Relaxed crystal structures

CsMgGaTe3 (Cmcm), relaxed in HSE06+D3:
{"group": "Cmcm", "cell": {"a": 4.175, "b": 16.484, "c": 11.329}, "sites": [["Cs", "4c", 0, 0.7464, 0.25], ["Mg", "4a", 0, 0, 0], ["Ga", "4c", 0, 0.4566, 0.25], ["Te", "8f", 0, 0.3809, 0.0516], ["Te", "4c", 0, 0.058, 0.25]]}

CsCaGaTe3 (Cmcm), relaxed in HSE06+D3:
{"group": "Cmcm", "cell": {"a": 4.324, "b": 16.439, "c": 11.812}, "sites": [["Cs", "4c", 0, 0.739, 0.25], ["Ca", "4a", 0, 0, 0], ["Ga", "4c", 0, 0.4508, 0.25], ["Te", "8f", 0, 0.3703, 0.0632], ["Te", "4c", 0, 0.0536, 0.25]]}

CsGaAl2As2Te2 (I-4m2), relaxed in HSE06+D3:
{"group": "I-4m2", "cell": {"a": 4.075, "c": 26.962}, "sites": [["Cs", "2c", 0, 0.5, 0.25], ["Al", "4e", 0, 0, 0.3985], ["Ga", "2a", 0, 0, 0], ["As", "4f", 0, 0.5, 0.051], ["Te", "4f", 0, 0.5, 0.6607]]}

CsGaSi2As4 (I-4m2), relaxed in HSE06+D3:
{"group": "I-4m2", "cell": {"a": 3.81, "c": 26.349}, "sites": [["Cs", "2c", 0, 0.5, 0.25], ["Si", "4e", 0, 0, 0.3892], ["Ga", "2a", 0, 0, 0], ["As", "4f", 0, 0.5, 0.0554], ["As", "4f", 0, 0.5, 0.6608]]}

CsGaAlAsTe2 (P2221), relaxed in HSE06+D3:
{"group": "P222_1", "cell": {"a": 10.606, "b": 5.816, "c": 5.824}, "sites": [["Cs", "2d", 0.5, 0.251, 0.25], ["Al", "2a", 0.1293, 0, 0], ["Ga", "2b", 0.8747, 0.5, 0], ["As", "2c", 0, 0.2473, 0.25], ["Te", "4e", 0.2772, 0.7503, 0.2501]]}

RbGaAl2As2Te2 (I-4m2), relaxed in HSE06+D3:
{"group": "I-4m2", "cell": {"a": 4.06, "c": 26.258}, "sites": [["Rb", "2c", 0, 0.5, 0.25], ["Al", "4e", 0, 0, 0.3955], ["Ga", "2a", 0, 0, 0], ["As", "4f", 0, 0.5, 0.0526], ["Te", "4f", 0, 0.5, 0.6657]]}

CsGaAl2As2Te2 (P42/mmc), relaxed in HSE06+D3:
{"group": "P4_2/mmc", "cell": {"a": 4.077, "c": 26.859}, "sites": [["Cs", "2d", 0, 0.5, 0.5], ["Al", "4h", 0.5, 0.5, 0.3516], ["Ga", "2e", 0, 0, 0.25], ["As", "4i", 0, 0.5, 0.3011], ["Te", "4i", 0, 0.5, 0.089]]}

CsGaAl2As2Te2 (R3m), relaxed in HSE06+D3:
{"group": "R3m", "cell": {"a": 4.094, "c": 47.142}, "sites": [["Cs", "3a", 0, 0, 0.6099], ["Al", "3a", 0, 0, 0.0485], ["Al", "3a", 0, 0, 0.8499], ["Ga", "3a", 0, 0, 0.4493], ["As", "3a", 0, 0, 0.3985], ["As", "3a", 0, 0, 0.7997], ["Te", "3a", 0, 0, -0.0043], ["Te", "3a", 0, 0, 0.2083]]}
